Relaxed structures from a DFT study of C on In's site at the inversion domain boundary of the type IDB* on (10-10) in InN (P63mc)

They can include metastable forms and reference structures, such as a clean host or a free molecule. Learned potentials proposed many of the starting structures, and made any amorphous part.

A guest at one site (CIn143N144, charge +1), relaxed in r2SCAN:
288
Lattice="10.6427 0 0 0 11.4441 0 0 0 36.9844" pbc="T T T"
In 3.536 0 0.982
In 7.106 0 0.982
N 0 3.56 0.981
In 0 5.721 0.955
In 3.548 5.708 0.997
In 7.094 5.708 0.997
N 0 9.261 0.976
N 3.549 9.272 0.965
N 7.093 9.272 0.965
In 0 11.434 0.987
N 3.489 3.533 1.112
N 7.153 3.533 1.112
N 1.767 0.722 2.013
N 5.321 0.669 1.999
N 8.875 0.722 2.013
In 5.321 2.829 2.031
N 1.764 6.362 2.017
N 5.321 6.415 2.01
N 8.878 6.362 2.017
In 1.783 8.551 1.973
In 5.321 8.593 1.995
In 8.859 8.551 1.973
In 1.667 2.868 2.109
In 8.975 2.868 2.109
In 5.321 0.007 4.047
In 5.321 5.693 4.038
N 1.86 9.217 3.989
N 8.782 9.217 3.989
In 1.796 11.405 4.026
In 8.846 11.405 4.026
N 5.321 3.521 4.085
In 1.697 5.838 4.092
In 8.945 5.838 4.092
N 5.321 9.275 4.055
N 1.226 3.538 4.352
N 9.416 3.538 4.352
N 3.538 0.726 5.044
N 7.104 0.726 5.044
In 3.468 2.866 5.09
In 7.173 2.866 5.09
C 0 3.467 5.053
N 3.541 6.348 5.066
N 7.101 6.348 5.066
N 0 6.641 5.076
In 3.561 8.539 5.051
In 7.08 8.539 5.051
In 0 8.901 5.055
N 0 11.432 5.057
N 0 3.538 6.469
In 0 5.838 7.044
N 3.559 3.573 7.09
N 7.083 3.573 7.09
In 3.563 5.728 7.14
In 7.079 5.728 7.14
N 3.538 9.27 7.095
N 7.104 9.27 7.095
In 0 11.4 7.135
In 3.534 11.435 7.096
In 7.108 11.435 7.096
N 0 9.224 7.209
In 1.726 2.898 7.924
In 8.916 2.898 7.924
N 1.765 0.725 8.055
N 5.321 0.651 8.078
N 8.877 0.725 8.055
In 5.321 2.852 8.082
N 1.764 6.332 8.116
N 8.878 6.332 8.116
N 5.321 6.429 8.114
In 1.784 8.57 8.122
In 5.321 8.64 8.112
In 8.858 8.57 8.122
N 1.739 2.943 10.11
N 8.903 2.944 10.11
In 1.768 0.727 10.219
In 8.874 0.727 10.219
N 5.321 2.864 10.225
In 5.321 0.655 10.253
In 1.767 6.372 10.287
In 5.321 6.419 10.282
In 8.875 6.372 10.287
N 1.78 8.573 10.269
N 5.321 8.625 10.264
N 8.862 8.573 10.269
N 0 0.02 11.214
N 3.524 0.016 11.23
N 7.118 0.016 11.23
In 0 3.562 11.215
In 3.532 3.556 11.186
In 7.109 3.556 11.186
In 0 9.288 11.23
N 0 5.717 11.282
N 3.553 5.715 11.258
N 7.089 5.715 11.258
In 3.537 9.288 11.255
In 7.105 9.288 11.255
N 3.534 2.875 13.245
N 7.108 2.875 13.245
In 0 0.695 13.289
In 3.541 0.707 13.295
In 7.101 0.707 13.295
N 0 2.864 13.259
In 0 6.438 13.325
In 3.547 6.424 13.315
In 7.095 6.424 13.315
N 0 8.607 13.288
N 3.548 8.594 13.301
N 7.094 8.594 13.301
N 1.772 0.01 14.31
N 5.321 0.014 14.301
N 8.87 0.01 14.31
In 1.77 3.558 14.304
In 5.321 3.554 14.283
In 8.871 3.558 14.304
N 1.773 5.729 14.325
N 5.321 5.725 14.32
N 8.869 5.729 14.325
In 1.773 9.281 14.327
In 5.321 9.283 14.327
In 8.869 9.281 14.327
N 5.321 2.869 16.337
In 1.772 0.697 16.37
In 5.321 0.697 16.364
In 8.87 0.697 16.37
N 1.773 2.868 16.351
N 8.869 2.868 16.351
In 1.774 6.417 16.382
In 5.321 6.415 16.377
In 8.868 6.417 16.382
N 1.773 8.589 16.371
N 5.321 8.588 16.37
N 8.869 8.589 16.371
N 0 0.006 17.392
N 3.548 0.006 17.388
N 7.094 0.006 17.388
In 0 3.554 17.392
In 3.55 3.553 17.385
In 7.092 3.553 17.385
N 0 5.725 17.399
N 3.549 5.725 17.398
N 7.093 5.725 17.398
In 0 9.277 17.403
In 3.547 9.277 17.401
In 7.095 9.277 17.401
In 0 0.692 19.449
In 3.548 0.692 19.446
In 7.094 0.692 19.446
N 0 2.864 19.439
N 3.548 2.864 19.435
N 7.094 2.864 19.435
N 0 8.585 19.448
N 3.547 8.585 19.447
N 7.095 8.585 19.447
In 0 6.413 19.454
In 3.548 6.413 19.453
In 7.094 6.413 19.453
N 1.774 0.003 20.472
N 5.321 0.003 20.471
N 8.868 0.003 20.472
In 1.774 3.552 20.471
In 5.321 3.552 20.47
In 8.867 3.552 20.471
N 1.774 5.723 20.476
N 5.321 5.723 20.477
N 8.868 5.723 20.476
In 1.774 9.275 20.476
In 5.321 9.275 20.476
In 8.868 9.275 20.476
In 1.774 0.69 22.527
In 5.321 0.69 22.526
In 8.868 0.69 22.527
N 1.773 2.862 22.522
N 5.321 2.862 22.522
N 8.868 2.862 22.522
In 1.773 6.411 22.531
In 5.321 6.411 22.531
In 8.869 6.411 22.531
N 1.773 8.583 22.526
N 5.321 8.584 22.525
N 8.869 8.583 22.526
In 0 3.555 23.547
In 3.547 3.555 23.546
In 7.095 3.555 23.546
In 0 9.278 23.546
In 3.547 9.278 23.546
In 7.095 9.278 23.546
N 0 0.003 23.553
N 3.547 0.003 23.553
N 7.095 0.003 23.553
N 0 5.724 23.557
N 3.547 5.724 23.556
N 7.095 5.724 23.556
In 0 0.689 25.612
In 3.547 0.689 25.611
In 7.095 0.689 25.611
N 0 2.856 25.602
N 3.547 2.855 25.601
N 7.095 2.855 25.601
In 0 6.409 25.615
In 3.547 6.409 25.614
In 7.095 6.409 25.614
N 0 8.575 25.599
N 3.547 8.576 25.599
N 7.095 8.576 25.599
N 1.774 0.016 26.609
N 5.321 0.016 26.609
N 8.868 0.016 26.609
In 1.774 3.527 26.608
In 5.321 3.528 26.606
In 8.868 3.527 26.608
N 1.774 5.735 26.613
N 5.321 5.735 26.612
N 8.868 5.735 26.613
In 1.773 9.253 26.6
In 5.321 9.253 26.599
In 8.868 9.253 26.6
In 1.775 0.036 28.769
In 5.321 0.036 28.768
In 8.867 0.036 28.769
N 1.776 3.548 28.778
N 5.321 3.549 28.775
N 8.866 3.548 28.778
In 1.774 5.756 28.773
In 5.321 5.756 28.771
In 8.867 5.756 28.773
N 1.774 9.272 28.765
N 5.321 9.271 28.764
N 8.868 9.272 28.765
N 0 0.708 29.778
N 3.548 0.709 29.781
N 7.094 0.709 29.781
In 0 2.874 29.767
In 3.551 2.874 29.773
In 7.091 2.874 29.773
N 0 6.429 29.78
N 3.549 6.429 29.783
N 7.093 6.429 29.783
In 0 8.596 29.753
In 3.548 8.596 29.754
In 7.094 8.596 29.754
In 0 0.004 31.822
In 3.55 0.005 31.826
In 7.092 0.005 31.826
N 0 3.554 31.838
N 3.557 3.554 31.846
N 7.085 3.554 31.846
In 0 5.723 31.825
In 3.55 5.723 31.828
In 7.091 5.723 31.828
N 0 9.279 31.817
N 3.549 9.28 31.817
N 7.093 9.28 31.817
N 1.775 6.416 32.85
N 8.867 6.416 32.85
In 1.774 8.589 32.83
In 5.321 8.588 32.834
In 8.867 8.589 32.83
N 1.773 0.696 32.85
N 5.321 0.699 32.861
N 8.868 0.696 32.85
In 1.777 2.867 32.854
In 5.321 2.869 32.889
In 8.865 2.867 32.854
N 5.321 6.412 32.865
In 5.321 0.007 34.903
N 1.777 3.551 34.921
N 8.865 3.551 34.921
In 1.775 5.723 34.89
In 5.321 5.717 34.908
In 8.866 5.723 34.89
N 1.778 9.273 34.888
N 5.321 9.277 34.889
N 8.864 9.273 34.888
In 1.776 11.443 34.89
In 8.866 11.443 34.89
N 5.321 3.543 34.98
N 0 0.679 35.927
N 3.543 0.696 35.931
N 7.099 0.696 35.931
In 0 2.846 35.916
N 0 6.419 35.912
N 3.544 6.401 35.94
N 7.098 6.401 35.94
In 0 8.591 35.897
In 3.551 8.578 35.903
In 7.091 8.578 35.903
In 3.524 2.861 35.983
In 7.118 2.861 35.983

A guest at one site (CIn143N144, charge +1), relaxed in r2SCAN:
288
Lattice="10.6427 0 0 0 11.4441 0 0 0 36.9844" pbc="T T T"
N 7.006 3.583 0.944
In 3.52 0.011 0.987
In 7.069 0.036 0.969
In 10.623 0.004 0.965
N 10.592 3.593 1.007
In 3.486 5.726 1.011
In 7.055 5.753 0.972
In 10.591 5.765 0.991
N 3.503 9.281 1.001
N 7.069 9.313 0.984
N 10.635 9.283 0.988
N 3.411 3.551 1.086
N 1.739 0.702 2.024
N 5.297 0.715 2.007
N 8.867 0.742 1.985
In 5.261 2.889 1.998
In 8.79 2.927 2.001
N 5.274 6.43 2
N 8.82 6.487 1.997
In 1.743 8.584 2.037
In 5.298 8.596 1.987
In 8.845 8.648 2.01
In 1.622 2.84 2.1
N 1.72 6.377 2.093
In 5.337 0.001 4.035
In 8.855 0.189 4.031
N 5.203 3.584 4.046
N 8.728 3.588 3.978
In 8.801 5.68 4.013
In 5.283 5.756 4.044
N 5.307 9.28 4.047
In 1.802 0.096 4.068
In 1.664 5.641 4.128
N 1.749 9.37 4.072
N 8.893 9.445 4.062
N 1.418 3.311 4.467
In 7.059 2.914 5.008
N 10.562 6.459 5.03
In 3.523 8.575 5.043
In 7.11 8.625 5.038
In 10.624 8.607 5.038
N 3.588 0.681 5.097
N 7.094 0.731 5.083
In 3.551 2.825 5.131
N 3.469 6.387 5.058
N 7.057 6.468 5.056
N 0.276 1.299 5.223
C 0.578 2.648 5.39
N 0.208 3.313 6.6
In 0.041 5.626 6.989
In 0.075 0.076 7.128
N 3.624 3.573 7.132
N 7.144 3.579 7.071
In 3.581 5.735 7.127
In 7.128 5.743 7.094
N 3.571 9.241 7.101
N 7.136 9.267 7.104
N 0.038 9.358 7.066
In 3.607 11.4 7.14
In 7.124 11.425 7.113
In 8.954 2.829 7.904
N 1.849 0.664 8.127
N 5.369 0.671 8.109
N 8.912 0.666 8.061
In 1.879 2.846 8.084
In 5.406 2.88 8.111
N 1.75 6.339 8.071
N 8.96 6.332 8.054
N 5.358 6.393 8.106
In 1.778 8.58 8.076
In 5.359 8.593 8.1
In 8.93 8.586 8.064
N 8.945 2.908 10.102
In 8.912 0.697 10.23
N 1.799 2.881 10.221
In 1.793 6.366 10.25
In 8.916 6.358 10.23
N 1.801 8.571 10.227
N 8.907 8.563 10.214
In 1.81 0.663 10.289
In 5.359 0.652 10.276
N 5.365 2.858 10.256
In 5.358 6.383 10.271
N 5.357 8.591 10.253
In 0.025 3.546 11.228
In 3.588 3.546 11.237
In 7.166 3.541 11.195
N 3.574 5.707 11.244
N 7.143 5.702 11.238
In 0.026 9.255 11.229
In 3.573 9.253 11.238
In 7.145 9.263 11.228
N 0.022 11.428 11.241
N 7.156 11.434 11.235
N 0.03 5.703 11.257
N 3.583 11.421 11.262
In 0.024 0.679 13.307
In 3.578 0.684 13.318
In 7.133 0.686 13.3
N 0.025 2.849 13.272
N 3.573 2.853 13.281
N 7.143 2.856 13.252
In 0.027 6.412 13.31
In 3.572 6.407 13.308
In 7.131 6.407 13.298
N 0.026 8.581 13.282
N 3.572 8.574 13.289
N 7.128 8.577 13.279
In 1.798 3.54 14.315
In 5.362 3.54 14.298
In 8.9 3.542 14.317
N 1.799 5.712 14.318
N 5.354 5.712 14.306
N 8.898 5.713 14.319
In 1.799 9.263 14.322
In 5.352 9.261 14.313
In 8.896 9.262 14.322
N 1.8 11.435 14.318
N 5.359 11.436 14.312
N 8.897 11.434 14.321
N 5.346 2.854 16.347
In 1.793 0.682 16.377
In 5.346 0.682 16.372
In 8.89 0.682 16.378
N 1.792 2.853 16.36
N 8.89 2.853 16.361
In 1.794 6.403 16.376
In 5.344 6.402 16.368
In 8.889 6.404 16.377
N 1.792 8.575 16.366
N 5.342 8.574 16.359
N 8.889 8.575 16.367
In 0.02 3.542 17.397
In 3.571 3.541 17.388
In 7.114 3.542 17.394
N 0.02 5.714 17.396
N 3.57 5.713 17.391
N 7.114 5.714 17.393
In 0.019 9.264 17.4
In 3.569 9.264 17.395
In 7.113 9.264 17.398
N 0.02 11.436 17.397
N 3.57 11.437 17.39
N 7.115 11.436 17.395
In 3.56 0.683 19.447
N 0.011 2.855 19.443
N 3.56 2.855 19.436
N 7.106 2.855 19.44
In 3.56 6.404 19.447
In 7.106 6.405 19.449
N 0.011 8.576 19.446
N 3.559 8.576 19.442
N 7.106 8.576 19.444
In 0.012 0.683 19.452
In 7.107 0.683 19.45
In 0.012 6.405 19.451
In 1.786 3.545 20.471
In 5.332 3.545 20.472
In 8.879 3.545 20.473
N 1.787 5.717 20.472
N 5.332 5.717 20.473
N 8.88 5.717 20.473
In 1.785 9.267 20.474
In 5.331 9.267 20.474
In 8.879 9.267 20.475
N 1.787 11.439 20.472
N 5.332 11.439 20.473
N 8.88 11.439 20.474
In 1.777 0.686 22.527
In 5.324 0.686 22.527
In 8.871 0.686 22.528
N 1.776 2.858 22.521
N 5.323 2.858 22.522
N 8.87 2.858 22.522
In 1.777 6.407 22.527
In 5.324 6.408 22.527
In 8.871 6.408 22.528
N 1.776 8.58 22.523
N 5.323 8.58 22.523
N 8.87 8.58 22.524
In 0.001 3.554 23.544
In 3.549 3.554 23.544
In 7.096 3.554 23.545
In 0.001 9.276 23.545
In 3.549 9.276 23.545
In 7.096 9.276 23.545
N 0.003 0.001 23.552
N 3.55 0 23.552
N 7.097 0 23.552
N 0.002 5.722 23.552
N 3.55 5.722 23.552
N 7.097 5.722 23.552
In 3.542 0.69 25.609
In 7.089 0.69 25.61
In 10.636 0.69 25.61
N 3.541 2.857 25.597
N 7.088 2.857 25.598
N 10.634 2.857 25.598
In 3.542 6.412 25.61
In 7.089 6.412 25.611
In 10.636 6.412 25.61
N 3.541 8.578 25.598
N 7.088 8.578 25.598
N 10.635 8.578 25.598
N 1.768 0.018 26.605
N 5.315 0.018 26.606
N 8.862 0.018 26.607
In 1.766 3.533 26.599
In 5.314 3.533 26.602
In 8.86 3.532 26.603
N 1.767 5.74 26.605
N 5.315 5.74 26.608
N 8.862 5.74 26.609
In 1.767 9.255 26.599
In 5.314 9.255 26.6
In 8.861 9.255 26.601
In 1.756 0.042 28.765
In 5.304 0.042 28.767
In 8.849 0.043 28.768
N 1.753 3.556 28.764
N 5.301 3.557 28.768
N 8.846 3.557 28.771
In 1.755 5.764 28.766
In 5.303 5.764 28.768
In 8.849 5.764 28.77
N 1.755 9.279 28.765
N 5.303 9.279 28.766
N 8.848 9.279 28.767
N 3.529 0.717 29.773
N 7.076 0.718 29.777
N 10.625 0.718 29.773
In 3.526 2.883 29.756
In 7.072 2.885 29.765
In 10.623 2.884 29.758
N 3.528 6.439 29.774
N 7.075 6.439 29.78
N 10.624 6.439 29.774
In 3.529 8.605 29.756
In 7.075 8.605 29.76
In 10.624 8.605 29.755
In 3.522 0.016 31.82
In 7.067 0.019 31.825
In 10.618 0.017 31.819
N 3.513 3.571 31.819
N 7.058 3.57 31.834
N 10.615 3.571 31.822
In 3.519 5.739 31.821
In 7.064 5.739 31.829
In 10.616 5.739 31.821
N 3.523 9.292 31.819
N 7.067 9.293 31.825
N 10.618 9.293 31.819
N 1.749 0.711 32.847
N 8.845 0.714 32.844
In 1.744 2.883 32.845
In 5.277 2.885 32.85
In 8.841 2.886 32.84
N 8.842 6.434 32.847
In 1.749 8.605 32.837
In 5.293 8.605 32.844
In 8.844 8.606 32.837
N 5.292 0.712 32.852
N 1.746 6.432 32.851
N 5.288 6.432 32.856
In 1.746 0.02 34.888
In 5.284 0.022 34.895
In 8.842 0.024 34.885
N 1.731 3.569 34.907
N 5.243 3.57 34.915
N 8.832 3.574 34.901
In 1.737 5.739 34.893
In 5.275 5.742 34.902
In 8.833 5.746 34.892
N 1.747 9.294 34.896
N 5.283 9.294 34.905
N 8.843 9.298 34.896
N 3.512 0.713 35.939
N 7.067 0.714 35.914
N 10.617 0.715 35.923
In 7.042 2.886 35.894
In 10.602 2.888 35.929
N 7.056 6.441 35.913
N 10.611 6.432 35.928
In 3.511 8.595 35.923
In 7.067 8.61 35.911
In 10.615 8.601 35.91
In 3.479 2.885 35.966
N 3.5 6.421 35.951

A guest at one site (CIn143N144, charge +1), relaxed in r2SCAN:
288
Lattice="10.6427 0 0 0 11.4441 0 0 0 36.9844" pbc="T T T"
In 0.033 0.087 0.948
In 3.515 0.087 0.948
In 7.095 0.045 0.978
N 0 3.647 0.961
N 3.548 3.647 0.961
N 7.095 3.583 0.992
In 0.019 5.809 0.976
In 3.529 5.809 0.976
In 7.095 5.751 0.974
N 3.571 9.344 0.993
N 7.095 9.314 0.993
N 10.62 9.344 0.993
N 1.774 0.747 1.888
In 1.774 2.84 1.923
N 5.304 0.738 2.002
N 8.887 0.738 2.002
In 5.299 2.909 1.975
In 8.892 2.909 1.975
N 5.322 6.427 2.022
N 8.869 6.427 2.022
N 1.774 6.603 2.035
In 5.326 8.592 1.987
In 8.865 8.592 1.987
In 1.774 8.788 1.974
N 1.774 3.61 3.966
In 1.774 5.763 4.02
In 5.245 11.414 3.982
In 8.946 11.414 3.982
N 5.255 3.485 4.077
N 8.936 3.485 4.077
In 5.285 5.703 4.054
In 8.905 5.703 4.054
N 5.317 9.278 4.053
N 8.874 9.278 4.053
N 1.774 9.878 4.366
C 1.774 11.239 4.708
N 0.541 0.444 4.979
N 3.008 0.444 4.979
N 7.095 0.647 5.005
In 0.125 2.748 4.996
In 3.423 2.748 4.996
In 7.095 2.826 5.027
N 7.095 6.372 5.044
In 7.095 8.547 5.05
N 0.026 6.503 5.053
N 3.522 6.503 5.053
In 0.008 8.675 5.084
In 3.541 8.675 5.084
N 0.023 3.505 7.029
N 3.525 3.505 7.029
N 7.095 3.531 7.071
In 0.008 5.695 7.081
In 3.54 5.695 7.081
In 7.095 5.693 7.108
N 7.095 9.247 7.095
In 7.095 11.41 7.07
N 0.003 9.251 7.153
N 3.545 9.251 7.153
In 0.053 11.391 7.174
In 3.495 11.391 7.174
N 5.305 0.668 8.022
N 8.886 0.668 8.022
In 1.774 2.885 8.117
In 5.31 2.879 8.058
In 8.88 2.879 8.058
N 1.774 6.33 8.11
N 5.311 6.352 8.092
N 8.879 6.352 8.092
In 1.774 8.533 8.13
In 5.333 8.561 8.111
In 8.858 8.561 8.111
N 1.774 0.679 8.153
In 5.315 0.64 10.227
In 8.875 0.64 10.227
N 5.316 2.84 10.214
N 8.874 2.84 10.214
In 1.774 0.658 10.312
N 1.774 2.862 10.264
In 1.774 6.331 10.285
In 5.32 6.346 10.266
In 8.87 6.346 10.266
N 1.774 8.539 10.274
N 5.324 8.553 10.258
N 8.866 8.553 10.258
In 7.095 3.507 11.226
N 7.095 11.411 11.214
In 3.56 3.516 11.256
In 10.63 3.516 11.256
N 3.555 5.676 11.269
N 7.095 5.671 11.253
N 10.635 5.676 11.269
In 3.55 9.233 11.255
In 7.095 9.241 11.25
In 10.64 9.233 11.255
N 3.561 11.402 11.251
N 10.629 11.402 11.251
In 3.556 0.662 13.316
In 7.095 0.664 13.291
In 10.635 0.662 13.316
N 3.552 2.828 13.299
N 7.095 2.831 13.279
N 10.639 2.828 13.3
In 3.55 6.389 13.324
In 7.095 6.386 13.311
In 10.641 6.389 13.324
N 3.549 8.556 13.305
N 7.095 8.555 13.297
N 10.641 8.556 13.305
In 1.774 3.521 14.326
In 5.327 3.522 14.326
In 8.863 3.522 14.326
N 1.774 5.693 14.327
N 5.325 5.693 14.327
N 8.865 5.693 14.327
In 1.774 9.245 14.332
In 5.324 9.243 14.333
In 8.866 9.243 14.333
N 1.774 11.417 14.317
N 5.331 11.415 14.318
N 8.86 11.415 14.318
In 1.774 0.669 16.377
In 5.325 0.668 16.377
In 8.865 0.668 16.377
N 1.774 2.839 16.371
N 5.324 2.839 16.37
N 8.867 2.839 16.37
In 1.774 6.39 16.384
In 5.323 6.39 16.384
In 8.867 6.39 16.384
N 1.774 8.561 16.376
N 5.322 8.561 16.376
N 8.868 8.561 16.376
In -0.001 3.531 17.401
In 3.549 3.531 17.401
In 7.095 3.532 17.405
N -0.001 5.702 17.4
N 3.548 5.702 17.4
N 7.095 5.702 17.403
In 0 9.254 17.404
In 3.548 9.254 17.404
In 7.095 9.254 17.407
N 3.549 11.425 17.394
N 7.095 11.424 17.4
N 10.641 11.425 17.394
In 0 0.678 19.449
In 3.548 0.678 19.449
N 0 2.849 19.447
N 3.548 2.849 19.447
N 7.095 2.848 19.45
N 0 8.571 19.45
N 3.548 8.571 19.45
In 7.095 0.678 19.453
In 0 6.399 19.454
In 3.548 6.399 19.454
In 7.095 6.4 19.456
N 7.095 8.571 19.452
In 1.774 3.543 20.474
In 5.321 3.543 20.476
In 8.87 3.543 20.476
N 1.774 5.714 20.475
N 5.321 5.714 20.476
N 8.869 5.714 20.476
In 1.774 9.265 20.476
In 5.321 9.265 20.478
In 8.869 9.265 20.478
N 1.774 11.436 20.471
N 5.321 11.436 20.473
N 8.87 11.436 20.473
In 1.774 0.689 22.524
In 5.321 0.689 22.526
In 8.869 0.689 22.526
N 1.774 2.861 22.523
N 5.321 2.86 22.525
N 8.869 2.86 22.525
In 1.774 6.411 22.527
In 5.321 6.411 22.528
In 8.869 6.411 22.528
N 1.774 8.583 22.525
N 5.321 8.583 22.527
N 8.869 8.583 22.527
N 0.001 0.006 23.548
N 3.547 0.006 23.548
N 7.095 0.006 23.548
In 0.001 3.56 23.543
In 3.547 3.56 23.543
In 7.095 3.559 23.543
In 0.001 9.282 23.544
In 3.547 9.282 23.544
In 7.095 9.282 23.544
N 0.001 5.727 23.551
N 3.547 5.727 23.55
N 7.095 5.727 23.55
In 0.001 0.702 25.603
In 3.547 0.702 25.603
In 7.095 0.702 25.603
N 0.001 2.867 25.596
N 3.547 2.867 25.596
N 7.095 2.867 25.596
In 0.001 6.424 25.606
In 3.547 6.424 25.606
In 7.095 6.424 25.605
N 0.001 8.589 25.597
N 3.547 8.589 25.597
N 7.095 8.589 25.597
N 1.774 0.031 26.599
N 5.321 0.029 26.595
N 8.87 0.029 26.595
In 1.774 3.547 26.597
In 5.321 3.547 26.595
In 8.869 3.547 26.595
N 1.774 5.754 26.601
N 5.321 5.754 26.6
N 8.869 5.754 26.6
In 1.774 9.268 26.598
In 5.321 9.267 26.596
In 8.869 9.267 26.596
In 1.774 0.064 28.758
In 5.32 0.063 28.753
In 8.871 0.063 28.753
N 1.774 3.578 28.761
N 5.321 3.578 28.759
N 8.87 3.578 28.759
In 1.774 5.785 28.761
In 5.321 5.784 28.76
In 8.869 5.784 28.76
N 1.774 9.301 28.763
N 5.321 9.3 28.761
N 8.87 9.3 28.761
In 0 2.906 29.749
In 3.548 2.906 29.749
In 7.095 2.907 29.746
In 7.095 8.627 29.749
N -0.001 0.741 29.761
N 3.549 0.741 29.761
N 7.095 0.742 29.751
N 0 6.463 29.766
N 3.548 6.463 29.766
N 7.095 6.462 29.766
In 0 8.629 29.752
In 3.548 8.629 29.752
In 3.55 0.047 31.809
In 7.095 0.043 31.796
In 10.641 0.047 31.809
N 3.549 3.601 31.81
N 7.095 3.601 31.806
N 10.641 3.601 31.81
In 0 5.768 31.814
In 3.548 5.768 31.814
In 7.095 5.767 31.814
N -0.001 9.323 31.815
N 3.549 9.323 31.815
N 7.095 9.318 31.812
N 1.774 0.744 32.825
N 5.33 0.743 32.822
N 8.861 0.743 32.822
In 1.774 2.915 32.824
In 5.324 2.914 32.826
In 8.867 2.914 32.826
N 1.774 6.47 32.837
N 5.322 6.464 32.842
N 8.869 6.464 32.842
In 1.774 8.642 32.832
In 5.322 8.634 32.83
In 8.869 8.634 32.83
In 1.774 0.077 34.877
In 5.331 0.055 34.865
In 8.86 0.055 34.865
N 1.774 3.613 34.879
N 5.328 3.61 34.883
N 8.862 3.61 34.884
In 1.774 5.781 34.879
In 5.321 5.778 34.886
In 8.87 5.778 34.886
N 1.774 9.344 34.894
N 5.325 9.326 34.892
N 8.865 9.326 34.892
N 7.095 0.739 35.926
N 3.571 0.755 35.871
N 10.62 0.755 35.871
In 3.549 2.923 35.895
In 7.095 2.912 35.904
In 10.641 2.923 35.895
N 0.003 6.482 35.916
N 3.545 6.482 35.916
N 7.095 6.463 35.927
In 0.002 8.649 35.9
In 3.546 8.649 35.9
In 7.095 8.634 35.907
